Relaxed surfaces of Ir6Zn5Si (Immm)

Miller indices refer to the conventional cell with roughly a = 4.3 Å, b = 6.1 Å, c = 12.8 Å. A slab's termination, or an adsorbate's site, needn't be the most stable one. Unless it was free, the lattice is the bulk crystal's, which may come from another functional.

A (100) slab (24 Ir, 4 Si and 20 Zn atoms), relaxed in RPBE:
48
Lattice="6.1294 0 0 0 12.8518 0 0 0 20.7406" pbc="T T F"
Zn 0 4.061 6.888
Zn 0 8.791 6.888
Zn 0 0 6.99
Zn 3.065 4.336 6.954
Zn 3.065 8.516 6.954
Ir 1.332 6.426 7.231
Ir 4.798 6.426 7.231
Ir 1.631 2.002 7.311
Ir 4.499 2.002 7.311
Ir 1.631 10.85 7.311
Ir 4.499 10.85 7.311
Si 3.065 0 7.414
Ir 1.488 4.335 9.178
Ir 4.642 4.335 9.178
Zn 3.065 6.426 9.174
Ir 1.488 8.517 9.178
Ir 4.642 8.517 9.178
Si 0 6.426 9.293
Zn 0 2.121 9.382
Zn 3.065 2.256 9.439
Zn 3.065 10.596 9.439
Zn 0 10.731 9.382
Ir 1.596 0 9.463
Ir 4.534 0 9.463
Zn 0 4.17 11.302
Ir 1.469 6.426 11.278
Ir 4.66 6.426 11.278
Zn 0 8.682 11.302
Si 3.065 0 11.448
Zn 3.065 4.305 11.358
Zn 3.065 8.547 11.358
Zn 0 0 11.567
Ir 1.577 2.091 11.563
Ir 4.552 2.091 11.563
Ir 1.577 10.76 11.563
Ir 4.552 10.76 11.563
Si 0 6.426 13.327
Ir 1.434 4.424 13.43
Ir 4.696 4.424 13.43
Ir 1.434 8.428 13.43
Ir 4.696 8.428 13.43
Ir 1.733 0 13.51
Ir 4.396 0 13.51
Zn 0 2.09 13.787
Zn 3.065 6.426 13.751
Zn 0 10.762 13.787
Zn 3.065 2.365 13.853
Zn 3.065 10.486 13.853

A (100) slab with Cl added as an adsorbate (1 Cl, 24 Ir, 4 Si and 20 Zn atoms), relaxed in RPBE with the first 24 atoms held:
49
Lattice="6.1294 0 0 0 12.8518 0 0 0 20.7406" pbc="T T F"
Zn 0 4.061 5.638
Zn 0 8.791 5.638
Zn 0 0 5.74
Zn 3.065 4.336 5.704
Zn 3.065 8.516 5.704
Ir 1.332 6.426 5.981
Ir 4.798 6.426 5.981
Ir 1.631 2.002 6.061
Ir 4.499 2.002 6.061
Ir 1.631 10.85 6.061
Ir 4.499 10.85 6.061
Si 3.065 0 6.164
Ir 1.488 4.335 7.928
Ir 4.642 4.335 7.928
Zn 3.065 6.426 7.924
Ir 1.488 8.517 7.928
Ir 4.642 8.517 7.928
Si 0 6.426 8.043
Zn 0 2.121 8.132
Zn 0 10.731 8.132
Ir 1.596 0 8.213
Ir 4.534 0 8.213
Zn 3.065 2.256 8.189
Zn 3.065 10.596 8.189
Ir 1.462 6.433 10.023
Ir 4.663 6.427 10.018
Zn 0.002 4.156 10.052
Zn 3.056 4.307 10.097
Zn 3.071 8.546 10.105
Zn 6.115 8.697 10.054
Si 3.075 12.85 10.227
Zn 6.122 0.002 10.307
Ir 1.587 2.074 10.324
Ir 1.584 10.758 10.302
Ir 4.529 10.795 10.318
Ir 4.536 2.079 10.361
Si 0.022 6.439 12.088
Ir 1.445 4.436 12.173
Ir 4.677 4.487 12.151
Ir 1.44 8.434 12.173
Ir 4.681 8.404 12.181
Ir 1.7 12.811 12.235
Ir 4.456 12.757 12.314
Zn 0.047 2.157 12.53
Zn 3.043 6.442 12.533
Zn 0.008 10.69 12.537
Zn 3.031 2.379 12.622
Zn 3.056 10.478 12.615
Cl 4.48 1.262 14.411

A (100) slab with Cl added as an adsorbate (1 Cl, 24 Ir, 4 Si and 20 Zn atoms), relaxed in RPBE with the first 24 atoms held:
49
Lattice="6.1294 0 0 0 12.8518 0 0 0 20.7406" pbc="T T F"
Zn 0 4.061 5.638
Zn 0 8.791 5.638
Zn 0 0 5.74
Zn 3.065 4.336 5.704
Zn 3.065 8.516 5.704
Ir 1.332 6.426 5.981
Ir 4.798 6.426 5.981
Ir 1.631 2.002 6.061
Ir 4.499 2.002 6.061
Ir 1.631 10.85 6.061
Ir 4.499 10.85 6.061
Si 3.065 0 6.164
Ir 1.488 4.335 7.928
Ir 4.642 4.335 7.928
Zn 3.065 6.426 7.924
Ir 1.488 8.517 7.928
Ir 4.642 8.517 7.928
Si 0 6.426 8.043
Zn 0 2.121 8.132
Zn 0 10.731 8.132
Ir 1.596 0 8.213
Ir 4.534 0 8.213
Zn 3.065 2.256 8.189
Zn 3.065 10.596 8.189
Ir 1.468 6.403 10.043
Ir 4.657 6.404 10.019
Zn 0.007 8.659 10.042
Zn 0.03 4.154 10.07
Zn 3.037 4.293 10.12
Zn 3.059 8.521 10.111
Si 3.08 12.834 10.184
Ir 4.553 2.092 10.325
Ir 1.579 10.74 10.305
Ir 4.544 10.729 10.308
Zn 6.117 12.832 10.306
Ir 1.582 2.062 10.353
Ir 4.678 4.461 12.144
Si 0 6.441 12.061
Ir 1.445 4.502 12.249
Ir 4.717 8.446 12.173
Ir 1.42 8.453 12.186
Ir 1.743 12.775 12.229
Ir 4.387 12.822 12.26
Zn 6.097 2.026 12.545
Zn 3.078 6.483 12.51
Zn 3.119 2.325 12.602
Zn 3.08 10.456 12.628
Zn 6.122 10.754 12.552
Cl 1.409 3.204 14.382

A (100) slab with Cl added as an adsorbate (1 Cl, 24 Ir, 4 Si and 20 Zn atoms), relaxed in RPBE with the first 24 atoms held:
49
Lattice="6.1294 0 0 0 12.8518 0 0 0 20.7406" pbc="T T F"
Zn 0 4.061 5.638
Zn 0 8.791 5.638
Zn 0 0 5.74
Zn 3.065 4.336 5.704
Zn 3.065 8.516 5.704
Ir 1.332 6.426 5.981
Ir 4.798 6.426 5.981
Ir 1.631 2.002 6.061
Ir 4.499 2.002 6.061
Ir 1.631 10.85 6.061
Ir 4.499 10.85 6.061
Si 3.065 0 6.164
Ir 1.488 4.335 7.928
Ir 4.642 4.335 7.928
Zn 3.065 6.426 7.924
Ir 1.488 8.517 7.928
Ir 4.642 8.517 7.928
Si 0 6.426 8.043
Zn 0 2.121 8.132
Zn 0 10.731 8.132
Ir 1.596 0 8.213
Ir 4.534 0 8.213
Zn 3.065 2.256 8.189
Zn 3.065 10.596 8.189
Zn 0 4.156 10.033
Ir 1.467 6.43 10.018
Ir 4.663 6.43 10.018
Zn 3.065 4.318 10.118
Zn 3.065 8.561 10.098
Zn 0 8.707 10.062
Si 3.065 0.011 10.252
Ir 1.603 2.081 10.326
Ir 4.526 2.081 10.326
Ir 1.582 10.801 10.299
Ir 4.548 10.801 10.299
Zn 0 0.023 10.358
Si 0 6.44 12.076
Ir 1.389 4.41 12.171
Ir 4.741 4.41 12.171
Ir 1.464 8.38 12.173
Ir 4.665 8.38 12.173
Ir 1.707 12.714 12.323
Ir 4.422 12.714 12.323
Zn 0 2.035 12.497
Zn 3.065 6.361 12.51
Zn 3.065 2.44 12.597
Zn 3.065 10.419 12.598
Zn 0 10.641 12.551
Cl 3.065 0.74 14.384

A (100) slab with Cl added as an adsorbate (1 Cl, 24 Ir, 4 Si and 20 Zn atoms), relaxed in RPBE with the first 24 atoms held:
49
Lattice="6.1294 0 0 0 12.8518 0 0 0 20.7406" pbc="T T F"
Zn 0 4.061 5.638
Zn 0 8.791 5.638
Zn 0 0 5.74
Zn 3.065 4.336 5.704
Zn 3.065 8.516 5.704
Ir 1.332 6.426 5.981
Ir 4.798 6.426 5.981
Ir 1.631 2.002 6.061
Ir 4.499 2.002 6.061
Ir 1.631 10.85 6.061
Ir 4.499 10.85 6.061
Si 3.065 0 6.164
Ir 1.488 4.335 7.928
Ir 4.642 4.335 7.928
Zn 3.065 6.426 7.924
Ir 1.488 8.517 7.928
Ir 4.642 8.517 7.928
Si 0 6.426 8.043
Zn 0 2.121 8.132
Zn 0 10.731 8.132
Ir 1.596 0 8.213
Ir 4.534 0 8.213
Zn 3.065 2.256 8.189
Zn 3.065 10.596 8.189
Ir 1.465 6.426 10.023
Ir 4.665 6.426 10.018
Zn 6.121 4.152 10.057
Zn 3.069 4.3 10.107
Zn 3.069 8.551 10.107
Zn 6.121 8.7 10.057
Si 3.071 0 10.238
Zn 6.121 0 10.34
Ir 4.531 2.037 10.316
Ir 1.582 2.081 10.31
Ir 1.582 10.771 10.31
Ir 4.531 10.815 10.316
Si 0.019 6.426 12.083
Ir 1.72 0 12.248
Ir 1.448 4.428 12.175
Ir 4.686 4.447 12.175
Ir 1.448 8.424 12.175
Ir 4.686 8.405 12.175
Ir 4.483 0 12.428
Zn 0.019 2.157 12.518
Zn 3.057 6.426 12.52
Zn 0.019 10.694 12.518
Zn 3.067 2.365 12.584
Zn 3.067 10.487 12.584
Cl 4.481 0 14.769

A (100) slab with OH added as an adsorbate (1 H, 24 Ir, 1 O, 4 Si and 20 Zn atoms), relaxed in RPBE with the first 24 atoms held:
50
Lattice="6.1294 0 0 0 12.8518 0 0 0 20.7406" pbc="T T F"
Zn 0 4.061 5.638
Zn 0 8.791 5.638
Zn 0 0 5.74
Zn 3.065 4.336 5.704
Zn 3.065 8.516 5.704
Ir 1.332 6.426 5.981
Ir 4.798 6.426 5.981
Ir 1.631 2.002 6.061
Ir 4.499 2.002 6.061
Ir 1.631 10.85 6.061
Ir 4.499 10.85 6.061
Si 3.065 0 6.164
Ir 1.488 4.335 7.928
Ir 4.642 4.335 7.928
Zn 3.065 6.426 7.924
Ir 1.488 8.517 7.928
Ir 4.642 8.517 7.928
Si 0 6.426 8.043
Zn 0 2.121 8.132
Zn 0 10.731 8.132
Ir 1.596 0 8.213
Ir 4.534 0 8.213
Zn 3.065 2.256 8.189
Zn 3.065 10.596 8.189
Ir 1.462 6.434 10.023
Ir 4.662 6.429 10.017
Zn 0.004 4.152 10.053
Zn 3.053 4.304 10.093
Zn 3.07 8.544 10.107
Zn 6.115 8.695 10.05
Si 3.072 12.85 10.214
Zn 6.125 0.002 10.297
Ir 1.59 2.072 10.339
Ir 1.586 10.758 10.305
Ir 4.529 10.784 10.322
Ir 4.538 2.083 10.376
Ir 4.666 4.516 12.14
Si 0.028 6.445 12.087
Ir 1.45 4.446 12.173
Ir 4.688 8.411 12.183
Ir 1.431 8.452 12.174
Ir 1.7 12.823 12.236
Ir 4.441 12.75 12.267
Zn 3.033 6.464 12.539
Zn 0.007 10.708 12.54
Zn 0.062 2.18 12.575
Zn 3.054 10.48 12.619
Zn 3.013 2.399 12.671
O 4.547 1.514 13.842
H 4.495 1.151 14.744

A (100) slab with OH added as an adsorbate (1 H, 24 Ir, 1 O, 4 Si and 20 Zn atoms), relaxed in RPBE with the first 24 atoms held:
50
Lattice="6.1294 0 0 0 12.8518 0 0 0 20.7406" pbc="T T F"
Zn 0 4.061 5.638
Zn 0 8.791 5.638
Zn 0 0 5.74
Zn 3.065 4.336 5.704
Zn 3.065 8.516 5.704
Ir 1.332 6.426 5.981
Ir 4.798 6.426 5.981
Ir 1.631 2.002 6.061
Ir 4.499 2.002 6.061
Ir 1.631 10.85 6.061
Ir 4.499 10.85 6.061
Si 3.065 0 6.164
Ir 1.488 4.335 7.928
Ir 4.642 4.335 7.928
Zn 3.065 6.426 7.924
Ir 1.488 8.517 7.928
Ir 4.642 8.517 7.928
Si 0 6.426 8.043
Zn 0 2.121 8.132
Zn 0 10.731 8.132
Ir 1.596 0 8.213
Ir 4.534 0 8.213
Zn 3.065 2.256 8.189
Zn 3.065 10.596 8.189
Zn 0.008 4.184 10.043
Ir 1.47 6.437 10.043
Ir 4.66 6.439 10.02
Zn 3.06 4.323 10.112
Zn 3.042 8.554 10.106
Zn 0.027 8.696 10.057
Si 3.082 0.004 10.183
Zn 6.114 0.008 10.306
Ir 1.578 2.106 10.304
Ir 4.543 2.114 10.308
Ir 4.549 10.754 10.339
Ir 1.582 10.785 10.365
Si 0 6.424 12.061
Ir 4.681 8.416 12.138
Ir 1.743 0.098 12.221
Ir 1.422 4.407 12.189
Ir 4.723 4.415 12.175
Ir 1.445 8.339 12.206
Ir 4.385 0.043 12.266
Zn 3.086 6.38 12.499
Zn 6.121 2.109 12.552
Zn 3.082 2.408 12.631
Zn 6.078 10.852 12.587
Zn 3.138 10.544 12.652
O 1.452 9.912 13.816
H 1.41 9.514 14.704

A (100) slab with OH added as an adsorbate (1 H, 24 Ir, 1 O, 4 Si and 20 Zn atoms), relaxed in RPBE with the first 24 atoms held:
50
Lattice="6.1294 0 0 0 12.8518 0 0 0 20.7406" pbc="T T F"
Zn 0 4.061 5.638
Zn 0 8.791 5.638
Zn 0 0 5.74
Zn 3.065 4.336 5.704
Zn 3.065 8.516 5.704
Ir 1.332 6.426 5.981
Ir 4.798 6.426 5.981
Ir 1.631 2.002 6.061
Ir 4.499 2.002 6.061
Ir 1.631 10.85 6.061
Ir 4.499 10.85 6.061
Si 3.065 0 6.164
Ir 1.488 4.335 7.928
Ir 4.642 4.335 7.928
Zn 3.065 6.426 7.924
Ir 1.488 8.517 7.928
Ir 4.642 8.517 7.928
Si 0 6.426 8.043
Zn 0 2.121 8.132
Zn 0 10.731 8.132
Ir 1.596 0 8.213
Ir 4.534 0 8.213
Zn 3.065 2.256 8.189
Zn 3.065 10.596 8.189
Zn 3.065 4.277 10.041
Ir 1.462 6.429 10.011
Ir 4.667 6.429 10.011
Zn 0 8.682 10.037
Zn 0 4.162 10.101
Zn 3.065 8.528 10.124
Si 3.065 0.018 10.169
Ir 1.594 10.757 10.313
Ir 4.536 10.756 10.313
Zn 0 12.826 10.335
Ir 1.561 2.04 10.369
Ir 4.568 2.04 10.369
Si 0 6.352 12.103
Ir 1.611 4.544 12.165
Ir 4.518 4.544 12.165
Ir 1.401 8.377 12.18
Ir 4.729 8.377 12.179
Ir 1.804 12.697 12.324
Ir 4.322 12.696 12.323
Zn 6.129 2.568 12.539
Zn 0 10.595 12.492
Zn 3.064 2.353 12.553
Zn 3.065 10.334 12.665
Zn 3.065 6.559 12.773
O 6.128 0.626 13.402
H 6.127 0.378 14.342

A (100) slab with OH added as an adsorbate (1 H, 24 Ir, 1 O, 4 Si and 20 Zn atoms), relaxed in RPBE with the first 24 atoms held:
50
Lattice="6.1294 0 0 0 12.8518 0 0 0 20.7406" pbc="T T F"
Zn 0 4.061 5.638
Zn 0 8.791 5.638
Zn 0 0 5.74
Zn 3.065 4.336 5.704
Zn 3.065 8.516 5.704
Ir 1.332 6.426 5.981
Ir 4.798 6.426 5.981
Ir 1.631 2.002 6.061
Ir 4.499 2.002 6.061
Ir 1.631 10.85 6.061
Ir 4.499 10.85 6.061
Si 3.065 0 6.164
Ir 1.488 4.335 7.928
Ir 4.642 4.335 7.928
Zn 3.065 6.426 7.924
Ir 1.488 8.517 7.928
Ir 4.642 8.517 7.928
Si 0 6.426 8.043
Zn 0 2.121 8.132
Zn 0 10.731 8.132
Ir 1.596 0 8.213
Ir 4.534 0 8.213
Zn 3.065 2.256 8.189
Zn 3.065 10.596 8.189
Ir 1.465 6.425 10.021
Ir 4.664 6.425 10.019
Zn 0.002 4.189 10.057
Zn 3.065 4.312 10.099
Zn 3.063 8.538 10.099
Zn 0.001 8.661 10.057
Si 3.066 -0.001 10.177
Zn -0.001 0 10.307
Ir 1.575 2.091 10.32
Ir 4.554 2.092 10.321
Ir 1.574 10.759 10.321
Ir 4.554 10.759 10.321
Ir 1.755 -0.001 12.233
Ir 4.374 0.001 12.234
Ir 1.414 4.59 12.166
Ir 4.723 4.58 12.161
Ir 1.408 8.257 12.167
Ir 4.717 8.282 12.161
Zn 0.002 2.157 12.485
Zn 3.063 2.504 12.526
Zn 3.058 10.349 12.528
Zn 0 10.696 12.486
Zn 3.078 6.427 12.734
Si 6.114 6.427 13.051
O 6.01 6.417 14.742
H 0.706 6.629 15.206
